Relaxed point defects in ZrS3 (P21/m)

Each is one defect in a periodic cell, named by the atoms that it adds and removes. Nearby atoms may have rearranged, and its site needn't be the most stable one. Unless it was free, the lattice is the bulk crystal's, which may come from another functional.

One interstitial S atom (S37Zr12, charge +1, atomic moments summing to 0.7 μB), loosely relaxed in r2SCAN+rVV10:
49
Lattice="3.9781 0 8.9437 10.2942 0 0.0129 0 10.911 0" pbc="T T T"
S 1.14 10.001 0.496
S 6.902 2.732 1.539
S 6.902 6.356 1.543
S 4.888 10.003 1.544
S 1.741 2.679 1.575
S 4.847 2.724 1.567
S 9.98 2.696 1.607
S 1.744 6.416 1.577
S 4.848 6.366 1.568
S 9.982 6.397 1.603
S 6.977 10 1.55
S 9.712 9.996 1.627
S 2.339 10 2.1
Zr 5.902 0.906 3.106
Zr 5.883 4.542 3.124
Zr 11.006 4.551 3.125
Zr 5.901 8.185 3.107
Zr 11.01 0.932 3.219
Zr 11.011 8.157 3.225
S 3.282 4.545 4.006
S 8.444 4.546 4.036
S 3.315 0.939 4.066
S 8.448 0.906 4.052
S 3.318 8.152 4.069
S 8.448 8.186 4.056
S 5.861 2.73 5.006
S 11 2.743 5.031
S 11.001 6.348 5.036
S 5.861 6.36 5.004
S 5.869 10.002 5.001
S 11.009 10.003 5.071
Zr 8.412 2.74 5.925
Zr 3.268 2.763 5.9
Zr 3.268 6.33 5.9
Zr 8.413 6.355 5.927
Zr 3.288 10.003 5.905
Zr 8.426 10.004 5.942
S 4.324 0.973 7.387
S 4.32 8.123 7.395
S 7.402 0.914 7.512
S 9.457 0.916 7.484
S 12.571 0.905 7.511
S 4.314 4.549 7.466
S 7.401 4.548 7.508
S 9.456 4.546 7.48
S 12.551 4.546 7.519
S 7.403 8.184 7.512
S 9.457 8.178 7.484
S 12.568 8.187 7.511

One interstitial S atom (S37Zr12, charge +3, atomic moments summing to 0.7 μB), loosely relaxed in r2SCAN+rVV10:
49
Lattice="3.9781 0 8.9437 10.2942 0 0.0129 0 10.911 0" pbc="T T T"
S 5.046 5.771 1.06
S 4.819 10.252 1.293
S 1.664 6.365 1.438
S 1.591 10.015 1.423
S 1.73 2.73 1.503
S 6.914 2.707 1.546
S 9.967 2.74 1.517
S 9.902 6.335 1.473
S 9.84 10.064 1.51
S 4.864 2.588 1.553
S 6.853 6.423 1.641
S 6.816 10.043 1.598
S 4.077 8.341 1.931
Zr 10.883 8.189 2.99
Zr 10.978 0.925 3.083
Zr 5.9 4.456 3.119
Zr 11.001 4.554 3.065
Zr 5.877 0.962 3.208
Zr 6.092 8.164 3.542
S 3.14 8.269 3.801
S 3.313 4.591 3.941
S 3.282 0.902 3.978
S 8.433 0.879 4.029
S 8.449 4.547 4.023
S 8.489 8.173 4.021
S 11.024 6.396 4.936
S 10.993 9.993 4.948
S 5.878 2.728 5.046
S 11.012 2.746 4.962
S 5.85 6.268 5.078
S 5.833 10.064 5.1
Zr 3.261 2.744 5.84
Zr 8.474 2.689 5.86
Zr 3.259 6.314 5.882
Zr 8.481 6.344 5.919
Zr 8.471 10.004 5.944
Zr 3.234 10.087 5.91
S 4.274 0.953 7.445
S 12.511 0.961 7.449
S 7.418 4.519 7.422
S 4.262 4.551 7.447
S 12.499 4.557 7.419
S 4.277 8.194 7.378
S 12.513 8.189 7.374
S 7.426 0.915 7.456
S 9.485 0.911 7.476
S 9.463 4.541 7.529
S 7.426 8.16 7.468
S 9.489 8.167 7.489

One interstitial S atom (S37Zr12, charge -3, atomic moments summing to 0.7 μB), loosely relaxed in r2SCAN+rVV10:
49
Lattice="3.9781 0 8.9437 10.2942 0 0.0129 0 10.911 0" pbc="T T T"
S 4.772 7.502 0.608
S 6.814 10.017 1.441
S 1.732 2.739 1.512
S 6.932 2.691 1.516
S 9.97 2.725 1.528
S 1.701 6.352 1.523
S 1.699 9.99 1.476
S 9.939 10.05 1.521
S 4.887 2.771 1.59
S 9.719 6.35 1.588
S 4.793 10.3 1.559
S 7.194 6.273 1.656
S 4.265 6.055 1.875
Zr 5.772 8.085 2.911
Zr 10.932 8.145 3.031
Zr 11.012 0.914 3.109
Zr 5.973 4.608 3.082
Zr 10.963 4.603 3.063
Zr 5.91 0.942 3.166
S 8.395 8.235 3.935
S 3.287 0.93 4.004
S 8.458 0.939 4.025
S 3.263 4.538 4.035
S 3.245 8.207 3.953
S 8.467 4.542 4.063
S 5.846 6.381 4.933
S 10.998 6.376 4.938
S 5.843 9.974 4.882
S 11.01 10.013 4.912
S 11.014 2.744 4.974
S 5.878 2.765 5.009
Zr 3.288 2.743 5.86
Zr 8.447 2.758 5.899
Zr 3.287 6.44 5.896
Zr 8.413 6.493 5.879
Zr 3.296 9.945 5.879
Zr 8.408 9.946 5.894
S 9.775 8.244 7.149
S 7.088 8.215 7.186
S 4.497 8.199 7.326
S 12.405 8.203 7.345
S 4.33 0.914 7.409
S 9.465 0.918 7.438
S 12.571 0.912 7.446
S 4.308 4.562 7.437
S 12.551 4.563 7.449
S 7.413 0.932 7.457
S 7.414 4.599 7.452
S 9.463 4.616 7.451

Zr in place of one S atom (S35Zr13, charge +2), loosely relaxed in r2SCAN+rVV10:
48
Lattice="3.9781 0 8.9437 10.2942 0 0.0129 0 10.911 0" pbc="T T T"
Zr 8.481 0.739 0.938
S 6.842 2.808 1.392
S 1.784 2.718 1.477
S 4.796 2.714 1.505
S 10.031 2.816 1.473
S 1.758 6.337 1.47
S 4.808 6.34 1.506
S 6.861 6.386 1.492
S 9.998 6.383 1.529
S 6.9 9.939 1.462
S 10.012 9.929 1.507
S 2.162 10.015 1.637
S 4.427 10.018 1.637
Zr 5.804 8.19 3.041
Zr 5.755 0.854 3.051
Zr 11.149 0.865 3.085
Zr 5.862 4.593 3.103
Zr 11.028 4.598 3.118
Zr 11.083 8.178 3.058
S 8.441 0.911 3.826
S 3.292 4.604 3.948
S 8.437 4.556 3.939
S 8.435 8.198 3.926
S 3.305 0.934 4.032
S 3.291 8.1 3.988
S 5.845 2.702 4.939
S 11.031 2.721 4.94
S 5.857 6.391 4.951
S 11.03 6.388 4.968
S 5.833 10.021 4.967
S 11.032 9.999 4.963
Zr 8.438 2.743 5.813
Zr 3.282 2.837 5.773
Zr 8.439 6.386 5.822
Zr 3.276 9.904 5.782
Zr 8.437 9.988 5.816
Zr 3.303 6.367 5.899
S 7.407 0.916 7.352
S 9.477 0.917 7.352
S 4.331 4.497 7.421
S 7.416 4.551 7.377
S 9.471 4.55 7.366
S 4.329 8.239 7.424
S 7.417 8.198 7.393
S 9.471 8.202 7.378
S 13.23 0.914 7.486
S 12.565 4.534 7.45
S 12.566 8.195 7.461

Zr in place of one S atom (S35Zr13, charge +4), loosely relaxed in r2SCAN+rVV10:
48
Lattice="3.9781 0 8.9437 10.2942 0 0.0129 0 10.911 0" pbc="T T T"
Zr 8.185 0.902 0.231
S 1.537 10.051 1.344
S 1.545 2.678 1.354
S 6.878 2.776 1.448
S 1.653 6.364 1.438
S 6.866 9.944 1.437
S 9.785 2.695 1.469
S 9.888 6.363 1.461
S 9.777 10.032 1.482
S 4.835 2.679 1.632
S 4.879 6.368 1.572
S 6.933 6.361 1.581
S 4.825 10.054 1.647
Zr 10.933 4.595 3.044
Zr 10.931 8.136 3.043
Zr 10.955 0.913 3.096
Zr 5.88 0.91 3.239
Zr 5.891 4.601 3.171
Zr 5.887 8.123 3.175
S 3.269 4.632 3.849
S 3.263 8.099 3.85
S 3.27 0.91 3.899
S 8.428 4.543 4.031
S 8.429 8.188 4.032
S 8.448 0.911 4.072
S 11.027 2.759 4.91
S 11.001 6.364 4.928
S 11.029 9.971 4.907
S 5.847 6.362 5.034
S 5.884 2.721 5.057
S 5.885 10.009 5.056
Zr 3.293 2.88 5.633
Zr 3.295 9.857 5.635
Zr 3.25 6.367 5.84
Zr 8.531 2.772 5.945
Zr 8.455 6.364 5.918
Zr 8.533 9.959 5.945
S 4.293 4.519 7.343
S 4.302 8.218 7.337
S 3.416 0.915 7.355
S 9.863 0.912 7.387
S 12.532 4.481 7.364
S 12.541 8.252 7.374
S 7.464 4.542 7.497
S 9.524 4.581 7.494
S 7.47 8.19 7.499
S 9.529 8.151 7.49
S 7.801 0.91 7.674

Zr in place of one S atom (S35Zr13, charge +6), loosely relaxed in r2SCAN+rVV10:
48
Lattice="3.9781 0 8.9437 10.2942 0 0.0129 0 10.911 0" pbc="T T T"
S 1.641 10.118 1.229
S 4.96 10.116 1.238
S 6.786 2.837 1.339
S 1.633 2.772 1.449
S 4.88 6.333 1.449
S 9.86 2.905 1.516
S 1.658 6.334 1.457
S 6.936 6.283 1.472
S 9.896 6.297 1.548
S 4.733 2.733 1.601
S 6.968 9.948 1.567
S 9.927 9.956 1.604
Zr 6.118 1.071 2.992
Zr 10.755 1.103 2.992
Zr 5.946 8.042 3
Zr 10.931 8.047 3.038
Zr 5.849 4.55 3.102
Zr 10.996 4.565 3.147
Zr 3.301 10.024 3.124
S 3.282 7.777 3.716
S 8.432 0.941 3.983
S 3.282 4.479 4.021
S 8.417 4.572 4.013
S 8.423 8.273 4.001
S 11.601 10.229 4.742
S 5.233 10.234 4.755
S 5.802 2.683 4.957
S 11.084 2.68 4.963
S 5.847 6.424 4.976
S 11.015 6.429 5.009
Zr 8.423 2.806 5.897
Zr 3.284 6.29 5.924
Zr 8.426 6.383 5.887
Zr 8.402 10.032 5.908
Zr 3.287 2.815 5.977
Zr 3.22 9.973 6.471
S 7.395 0.941 7.408
S 9.461 0.916 7.384
S 9.474 4.591 7.427
S 9.507 8.266 7.367
S 4.333 4.543 7.482
S 12.555 4.54 7.521
S 7.414 4.591 7.469
S 7.442 8.256 7.469
S 4.306 1.014 7.624
S 4.373 8.014 7.555
S 12.512 1.055 7.659
S 12.581 8 7.719

Zr in place of one S atom (S35Zr13, charge -2), loosely relaxed in r2SCAN+rVV10:
48
Lattice="3.9781 0 8.9437 10.2942 0 0.0129 0 10.911 0" pbc="T T T"
Zr 8.5 0.91 0.965
S 1.769 6.359 1.446
S 6.928 2.735 1.518
S 4.799 6.369 1.496
S 6.847 6.365 1.475
S 10.016 6.372 1.509
S 6.936 9.988 1.531
S 9.977 9.973 1.548
S 2.197 2.748 1.599
S 4.401 2.753 1.597
S 9.967 2.762 1.564
S 2.199 9.978 1.605
S 4.407 9.977 1.601
Zr 5.682 0.911 2.938
Zr 11.212 0.914 2.97
Zr 5.809 4.505 3.033
Zr 11.08 4.515 3.043
Zr 5.812 8.222 3.038
Zr 11.082 8.211 3.048
S 8.436 0.91 3.896
S 8.439 4.541 3.922
S 8.443 8.198 3.927
S 3.293 4.615 3.979
S 3.297 8.106 3.981
S 3.309 0.906 4.054
S 5.834 2.694 4.95
S 11.043 2.715 4.94
S 5.859 6.362 4.917
S 11.029 6.366 4.929
S 11.04 10.024 4.937
S 5.833 10.032 4.952
Zr 8.448 2.726 5.786
Zr 3.277 2.836 5.782
Zr 8.444 6.366 5.782
Zr 3.279 9.898 5.789
Zr 8.45 10.014 5.79
Zr 3.301 6.369 5.891
S 9.485 8.18 7.348
S 7.426 0.92 7.377
S 9.492 0.908 7.365
S 13.044 0.902 7.436
S 9.475 4.543 7.363
S 7.423 4.552 7.367
S 7.433 8.192 7.373
S 4.32 4.486 7.456
S 12.561 4.542 7.478
S 4.326 8.227 7.455
S 12.568 8.188 7.488

Zr in place of one S atom (S35Zr13, charge -4), loosely relaxed in r2SCAN+rVV10:
48
Lattice="3.9781 0 8.9437 10.2942 0 0.0129 0 10.911 0" pbc="T T T"
Zr 6.039 0.893 0.174
S 1.905 2.694 1.549
S 9.84 2.722 1.546
S 1.778 6.365 1.495
S 4.756 6.352 1.508
S 6.799 6.359 1.465
S 10.023 6.37 1.496
S 1.897 10.032 1.542
S 9.849 10.007 1.543
S 4.53 2.591 1.6
S 7.215 2.657 1.612
S 4.526 10.133 1.596
S 7.216 10.054 1.618
Zr 10.997 0.91 2.971
Zr 5.825 4.389 2.978
Zr 11.023 4.463 3.018
Zr 5.817 8.321 2.978
Zr 11.022 8.262 3.025
Zr 5.858 0.902 3.177
S 8.417 4.605 3.884
S 8.418 8.132 3.894
S 8.432 0.909 3.983
S 3.204 0.907 4.137
S 3.258 4.458 4.054
S 3.259 8.267 4.055
S 5.833 6.363 4.847
S 10.985 6.365 4.902
S 10.941 2.722 4.957
S 5.844 2.784 5.004
S 5.847 9.939 5
S 10.945 10.012 4.954
Zr 8.372 2.824 5.709
Zr 8.384 9.929 5.716
Zr 3.258 6.364 5.789
Zr 8.402 6.371 5.779
Zr 3.198 2.604 6.079
Zr 3.201 10.127 6.083
S 4.59 0.914 7.272
S 8.108 0.918 7.391
S 9.442 4.505 7.356
S 4.279 4.574 7.425
S 7.393 4.56 7.394
S 4.269 8.145 7.434
S 7.382 8.193 7.372
S 9.43 8.215 7.384
S 11.899 0.898 7.464
S 12.523 4.608 7.511
S 12.512 8.125 7.495

Zr in place of one S atom (S35Zr13, charge +1, atomic moments summing to 0.6 μB), loosely relaxed in r2SCAN+rVV10:
48
Lattice="3.9781 0 8.9437 10.2942 0 0.0129 0 10.911 0" pbc="T T T"
Zr 8.48 0.833 0.959
S 1.942 2.741 1.546
S 4.656 2.741 1.547
S 6.873 2.767 1.456
S 10.026 2.776 1.497
S 1.763 6.348 1.465
S 4.804 6.354 1.503
S 6.856 6.371 1.491
S 10.005 6.37 1.523
S 6.913 9.966 1.486
S 9.985 9.953 1.536
S 2.178 9.994 1.634
S 4.416 9.997 1.629
Zr 5.727 0.875 3
Zr 11.176 0.876 3.031
Zr 5.81 8.202 3.038
Zr 5.844 4.559 3.079
Zr 11.044 4.563 3.09
Zr 11.076 8.192 3.051
S 8.44 0.918 3.837
S 8.437 4.545 3.929
S 8.436 8.196 3.927
S 3.306 0.924 4.04
S 3.29 4.615 3.966
S 3.29 8.098 3.993
S 5.836 2.695 4.944
S 11.033 2.715 4.941
S 5.857 6.381 4.938
S 11.03 6.379 4.952
S 5.832 10.031 4.955
S 11.038 10.007 4.953
Zr 8.439 2.736 5.804
Zr 3.277 2.83 5.775
Zr 8.441 6.377 5.807
Zr 3.277 9.908 5.782
Zr 8.439 9.998 5.802
Zr 3.302 6.366 5.902
S 9.479 0.914 7.349
S 7.411 0.915 7.356
S 4.324 4.491 7.429
S 7.414 4.549 7.365
S 9.469 4.545 7.363
S 4.328 8.239 7.43
S 7.419 8.196 7.376
S 9.473 8.2 7.363
S 13.216 0.912 7.474
S 12.559 4.532 7.455
S 12.565 8.196 7.464

Zr in place of one S atom (S35Zr13, charge +3, atomic moments summing to 0.6 μB), loosely relaxed in r2SCAN+rVV10:
48
Lattice="3.9781 0 8.9437 10.2942 0 0.0129 0 10.911 0" pbc="T T T"
Zr 8.466 0.9 0.876
S 6.864 2.825 1.386
S 10.021 2.831 1.425
S 6.864 9.905 1.388
S 10.019 9.898 1.43
S 1.792 2.69 1.521
S 4.801 2.684 1.546
S 1.728 6.364 1.474
S 4.841 6.365 1.525
S 6.897 6.368 1.515
S 9.965 6.365 1.524
S 1.799 10.035 1.521
S 4.792 10.041 1.555
Zr 5.836 0.91 3.129
Zr 11.064 0.908 3.133
Zr 5.87 4.589 3.103
Zr 11.017 4.595 3.099
Zr 5.869 8.142 3.107
Zr 11.015 8.136 3.1
S 8.445 0.909 3.854
S 3.289 4.608 3.925
S 3.287 8.125 3.93
S 3.302 0.908 3.979
S 8.437 4.544 3.963
S 8.438 8.187 3.965
S 5.852 2.715 4.974
S 11.021 2.735 4.953
S 5.86 6.364 4.979
S 11.023 6.364 4.977
S 5.853 10.018 4.977
S 11.019 9.996 4.956
Zr 3.28 2.839 5.738
Zr 3.279 9.896 5.743
Zr 8.445 2.749 5.855
Zr 3.297 6.366 5.871
Zr 8.44 6.365 5.86
Zr 8.445 9.984 5.858
S 7.425 0.912 7.395
S 9.499 0.912 7.376
S 4.323 4.493 7.392
S 7.421 4.542 7.424
S 9.477 4.545 7.41
S 12.56 4.534 7.417
S 4.322 8.236 7.395
S 7.422 8.19 7.425
S 9.478 8.188 7.41
S 12.56 8.197 7.419
S 13.209 0.914 7.458

Zr in place of one S atom (S35Zr13, charge +5, atomic moments summing to 0.6 μB), relaxed in r2SCAN+rVV10:
48
Lattice="3.9781 0 8.9437 10.2942 0 0.0129 0 10.911 0" pbc="T T T"
S 6.785 2.845 1.347
S 1.701 10.071 1.286
S 4.889 10.066 1.286
S 1.648 2.744 1.459
S 9.879 2.896 1.515
S 6.911 6.314 1.481
S 1.686 6.354 1.485
S 4.854 6.354 1.472
S 6.94 9.963 1.529
S 4.734 2.719 1.597
S 9.923 6.327 1.552
S 9.944 9.968 1.565
Zr 6.111 1.039 2.985
Zr 10.754 1.062 2.996
Zr 5.923 8.085 3.017
Zr 5.841 4.56 3.097
Zr 11.002 4.57 3.138
Zr 10.95 8.092 3.056
Zr 3.291 10.135 3.235
S 3.281 7.863 3.833
S 8.428 0.958 3.96
S 3.281 4.482 4.03
S 8.415 4.57 4.001
S 8.421 8.26 3.982
S 5.383 10.198 4.8
S 11.464 10.2 4.802
S 5.795 2.687 4.944
S 11.089 2.684 4.955
S 5.845 6.417 4.975
S 11.012 6.419 5.004
Zr 8.424 2.802 5.886
Zr 3.284 6.289 5.944
Zr 8.425 6.391 5.872
Zr 8.406 10.045 5.858
Zr 3.29 2.803 5.991
Zr 3.261 9.926 6.358
S 9.491 8.277 7.348
S 7.396 0.94 7.388
S 9.458 0.919 7.371
S 9.473 4.594 7.417
S 7.428 8.268 7.422
S 4.336 4.53 7.497
S 12.558 4.524 7.537
S 7.414 4.592 7.456
S 4.315 0.976 7.575
S 12.529 0.996 7.597
S 4.354 8.007 7.575
S 12.566 8.004 7.671

Zr in place of one S atom (S35Zr13, charge -3, atomic moments summing to 0.6 μB), loosely relaxed in r2SCAN+rVV10:
48
Lattice="3.9781 0 8.9437 10.2942 0 0.0129 0 10.911 0" pbc="T T T"
Zr 6.058 0.9 0.18
S 6.804 6.361 1.448
S 1.898 2.698 1.541
S 9.851 2.721 1.546
S 1.776 6.363 1.501
S 4.758 6.359 1.501
S 10.021 6.367 1.499
S 1.893 10.027 1.536
S 9.86 10.006 1.542
S 4.521 2.59 1.607
S 7.225 2.647 1.632
S 4.517 10.135 1.604
S 7.226 10.071 1.635
Zr 11.004 0.909 2.968
Zr 5.818 4.414 2.969
Zr 11.027 4.467 3.021
Zr 5.812 8.308 2.968
Zr 11.026 8.258 3.025
Zr 5.836 0.905 3.189
S 8.415 4.604 3.898
S 8.416 8.134 3.903
S 8.424 0.908 3.994
S 3.264 4.462 4.049
S 3.202 0.908 4.135
S 3.264 8.267 4.051
S 5.837 6.362 4.841
S 10.984 6.364 4.905
S 10.939 2.717 4.956
S 5.848 2.792 4.991
S 5.851 9.93 4.991
S 10.944 10.012 4.955
Zr 8.379 2.8 5.717
Zr 8.389 9.941 5.726
Zr 3.258 6.363 5.793
Zr 8.407 6.369 5.781
Zr 3.194 2.609 6.077
Zr 3.197 10.121 6.08
S 4.575 0.913 7.266
S 9.443 4.503 7.345
S 8.096 0.914 7.411
S 4.279 4.573 7.426
S 7.391 4.553 7.378
S 4.272 8.147 7.433
S 7.384 8.193 7.367
S 9.436 8.218 7.367
S 11.882 0.902 7.465
S 12.524 4.607 7.506
S 12.516 8.125 7.494

Zr in place of one S atom (S35Zr13, charge -5, atomic moments summing to 0.6 μB), loosely relaxed in r2SCAN+rVV10:
48
Lattice="3.9781 0 8.9437 10.2942 0 0.0129 0 10.911 0" pbc="T T T"
Zr 6.004 0.905 0.172
S 9.825 2.717 1.546
S 1.782 6.363 1.49
S 4.747 6.361 1.528
S 6.787 6.363 1.47
S 10.024 6.368 1.492
S 9.833 10.011 1.544
S 4.535 2.601 1.588
S 1.902 2.688 1.555
S 7.208 2.669 1.591
S 1.899 10.036 1.554
S 4.529 10.126 1.592
S 7.206 10.052 1.589
Zr 10.981 0.909 2.98
Zr 5.83 4.381 2.983
Zr 11.015 4.459 3.014
Zr 5.822 8.343 2.984
Zr 11.015 8.265 3.022
Zr 5.873 0.906 3.159
S 8.424 4.607 3.865
S 8.418 8.116 3.864
S 8.433 0.907 4.002
S 3.201 0.91 4.137
S 3.255 4.455 4.053
S 3.256 8.275 4.057
S 5.83 6.363 4.845
S 10.993 6.363 4.897
S 10.945 2.731 4.957
S 5.846 2.789 4.999
S 5.848 9.94 4.999
S 10.95 10 4.956
Zr 8.372 2.868 5.708
Zr 8.38 9.859 5.705
Zr 3.264 6.364 5.777
Zr 8.401 6.367 5.786
Zr 3.201 2.599 6.083
Zr 3.204 10.137 6.086
S 4.615 0.91 7.261
S 8.133 0.904 7.356
S 7.396 4.549 7.431
S 9.439 4.51 7.402
S 4.281 4.575 7.424
S 4.274 8.146 7.43
S 7.391 8.187 7.422
S 9.431 8.211 7.418
S 11.908 0.914 7.454
S 12.523 4.615 7.499
S 12.517 8.123 7.49

S in place of one Zr atom (S37Zr11, charge +2), loosely relaxed in r2SCAN+rVV10:
48
Lattice="3.9781 0 8.9437 10.2942 0 0.0129 0 10.911 0" pbc="T T T"
S 1.694 3.387 1.251
S 1.623 6.213 1.254
S 1.702 9.579 1.281
S 10.062 3.059 1.409
S 4.794 2.735 1.501
S 6.854 2.675 1.492
S 6.848 6.331 1.469
S 9.931 6.27 1.484
S 4.801 9.949 1.473
S 6.865 9.983 1.487
S 4.793 6.341 1.551
S 10.107 10.085 1.69
Zr 5.756 0.871 3.019
Zr 5.864 4.521 3.077
Zr 11.006 8.079 3.069
Zr 5.858 8.162 3.057
Zr 11.001 4.491 3.304
S 10.598 0.705 3.58
S 3.257 0.911 3.92
S 3.253 8.177 3.94
S 8.526 0.937 4.029
S 3.276 4.529 3.972
S 8.431 4.519 4.026
S 8.446 8.198 3.979
S 5.927 2.651 4.92
S 5.866 6.356 4.948
S 5.892 10.012 4.928
S 11.003 6.402 5.013
S 10.963 10.075 4.965
S 10.991 2.656 5.108
Zr 3.322 2.681 5.818
Zr 3.28 6.367 5.828
Zr 3.344 10.052 5.792
Zr 8.418 6.368 5.857
Zr 8.37 9.958 5.933
Zr 8.444 2.76 5.973
S 4.361 4.551 7.296
S 4.309 8.18 7.347
S 4.365 0.91 7.412
S 12.607 0.89 7.433
S 12.609 4.504 7.441
S 9.493 4.586 7.446
S 9.463 8.16 7.44
S 12.549 8.232 7.385
S 7.39 0.913 7.474
S 9.445 0.864 7.47
S 7.438 4.587 7.495
S 7.406 8.159 7.478

S in place of one Zr atom (S37Zr11, charge +4), loosely relaxed in r2SCAN+rVV10:
48
Lattice="3.9781 0 8.9437 10.2942 0 0.0129 0 10.911 0" pbc="T T T"
S 1.318 3.349 0.64
S 1.685 9.342 1.226
S 1.63 6.646 1.281
S 6.771 2.674 1.432
S 10.066 9.701 1.402
S 4.71 2.74 1.539
S 4.787 6.365 1.547
S 6.842 6.358 1.483
S 9.924 6.533 1.493
S 4.79 9.956 1.5
S 6.848 10.019 1.512
S 9.944 2.801 1.568
Zr 5.731 0.905 3.034
Zr 5.846 4.524 3.037
Zr 10.966 4.628 3.014
Zr 5.861 8.177 3.073
Zr 10.963 8.192 3.261
S 10.783 0.917 3.854
S 3.222 4.488 3.939
S 3.247 8.251 3.932
S 3.201 0.898 4
S 8.465 4.536 3.968
S 8.424 8.224 4.042
S 8.582 0.915 4.054
S 5.91 2.689 4.93
S 5.89 10.038 4.94
S 10.997 2.654 5.047
S 5.841 6.315 4.965
S 10.996 6.269 5.002
S 10.988 10.152 5.146
Zr 3.28 6.474 5.68
Zr 3.413 2.658 5.886
Zr 8.41 2.743 5.945
Zr 8.423 6.365 5.868
Zr 3.35 10.051 5.87
Zr 8.381 10.024 5.986
S 4.324 8.09 7.32
S 9.524 4.561 7.414
S 9.483 8.17 7.447
S 12.563 8.175 7.379
S 4.41 0.847 7.459
S 9.426 0.931 7.524
S 12.651 0.92 7.499
S 7.373 0.953 7.522
S 7.472 4.601 7.5
S 7.428 8.154 7.49
S 4.559 4.418 7.613
S 12.84 4.494 7.6

S in place of one Zr atom (S37Zr11, charge -2), loosely relaxed in r2SCAN+rVV10:
48
Lattice="3.9781 0 8.9437 10.2942 0 0.0129 0 10.911 0" pbc="T T T"
S 1.769 3.282 1.128
S 1.777 9.448 1.139
S 10.241 2.5 1.505
S 4.847 6.364 1.505
S 6.903 6.362 1.544
S 10.074 6.365 1.487
S 10.244 10.226 1.513
S 4.809 2.717 1.556
S 6.874 2.701 1.582
S 1.806 6.361 1.648
S 4.815 10.012 1.556
S 6.88 10.024 1.591
S 10.633 0.908 2.786
Zr 5.847 4.539 3.102
Zr 11.017 4.499 3.119
Zr 5.845 8.184 3.102
Zr 11.019 8.229 3.12
Zr 5.781 0.91 3.204
S 3.314 0.909 4.034
S 8.42 4.538 3.985
S 3.273 4.555 3.984
S 3.275 8.177 3.985
S 8.421 8.19 3.984
S 8.15 0.911 4.19
S 5.821 2.805 5.024
S 10.972 2.774 4.981
S 5.85 6.365 4.971
S 10.995 6.364 4.969
S 5.824 9.927 5.022
S 10.973 9.96 4.982
Zr 3.222 2.714 5.833
Zr 3.221 10.016 5.836
Zr 8.41 2.715 5.905
Zr 3.242 6.367 5.85
Zr 8.445 6.368 5.85
Zr 8.413 10.021 5.906
S 4.31 0.912 7.386
S 9.476 0.913 7.44
S 4.287 4.564 7.37
S 7.406 4.594 7.43
S 7.403 8.142 7.426
S 4.286 8.164 7.372
S 12.55 0.91 7.486
S 12.529 4.549 7.476
S 9.461 4.563 7.456
S 9.458 8.172 7.463
S 12.527 8.18 7.475
S 7.427 0.914 7.603

S in place of one Zr atom (S37Zr11, charge -4), loosely relaxed in r2SCAN+rVV10:
48
Lattice="3.9781 0 8.9437 10.2942 0 0.0129 0 10.911 0" pbc="T T T"
S 1.725 3.085 1.287
S 2.18 9.814 1.294
S 9.968 3.022 1.383
S 9.495 9.893 1.401
S 4.821 6.329 1.548
S 6.879 6.332 1.541
S 4.801 2.673 1.596
S 6.879 2.673 1.586
S 1.728 6.504 1.636
S 9.987 6.506 1.62
S 4.735 9.965 1.592
S 6.972 9.984 1.622
S 11.053 0.03 2.228
Zr 10.999 8.479 3.048
Zr 5.85 4.507 3.125
Zr 11.002 4.511 3.09
Zr 5.847 8.204 3.107
Zr 5.846 0.846 3.169
S 3.326 0.878 4.039
S 3.291 4.551 3.971
S 8.412 4.555 3.989
S 3.3 8.21 4.029
S 8.391 8.202 4.05
S 8.37 0.877 4.055
S 11.001 2.751 4.937
S 10.991 6.449 4.926
S 5.852 2.746 5
S 5.852 6.344 4.968
S 5.849 9.956 5.039
S 10.992 9.905 5.225
Zr 3.223 2.718 5.805
Zr 8.479 2.706 5.811
Zr 3.251 6.371 5.831
Zr 8.441 6.373 5.852
Zr 3.239 10.016 5.897
Zr 8.452 10.012 5.908
S 4.302 0.94 7.444
S 9.468 4.544 7.42
S 4.263 4.559 7.399
S 7.412 4.553 7.405
S 12.508 4.562 7.386
S 4.347 8.135 7.417
S 9.47 0.931 7.456
S 12.546 0.95 7.478
S 7.416 0.958 7.478
S 7.371 8.152 7.483
S 9.433 8.158 7.458
S 12.586 8.161 7.482

S in place of one Zr atom (S37Zr11, charge -6), loosely relaxed in r2SCAN+rVV10:
48
Lattice="3.9781 0 8.9437 10.2942 0 0.0129 0 10.911 0" pbc="T T T"
S 1.954 9.316 1.143
S 9.696 3.393 1.235
S 1.181 2.468 1.491
S 6.811 2.705 1.53
S 1.67 6.116 1.484
S 6.876 6.343 1.503
S 4.824 6.384 1.515
S 9.986 6.605 1.523
S 4.895 10.016 1.537
S 10.498 10.272 1.522
S 4.741 2.706 1.628
S 6.964 10.024 1.632
S 11.004 0.889 2.894
Zr 5.824 4.554 3.114
Zr 5.885 8.172 3.116
Zr 11.113 8.208 3.135
Zr 5.851 0.91 3.243
Zr 10.876 4.52 3.157
S 3.237 4.56 3.964
S 8.382 4.593 4.042
S 3.309 8.134 4.004
S 8.461 8.172 3.999
S 3.452 0.901 4.155
S 8.233 0.922 4.203
S 10.98 2.716 4.924
S 5.852 6.365 4.924
S 10.993 6.374 4.931
S 11.004 10.014 4.917
S 5.843 2.821 4.993
S 5.853 9.909 4.992
Zr 3.255 2.824 5.905
Zr 3.259 9.916 5.922
Zr 8.431 2.821 5.968
Zr 3.234 6.36 6.022
Zr 8.441 9.911 5.951
Zr 8.465 6.377 6.059
S 12.232 4.545 7.316
S 4.505 4.56 7.285
S 4.483 8.162 7.311
S 7.196 8.168 7.321
S 9.776 8.198 7.349
S 12.238 8.191 7.339
S 4.334 0.915 7.428
S 7.19 4.567 7.353
S 9.758 4.55 7.354
S 9.478 0.911 7.451
S 12.582 0.918 7.501
S 7.434 0.904 7.578
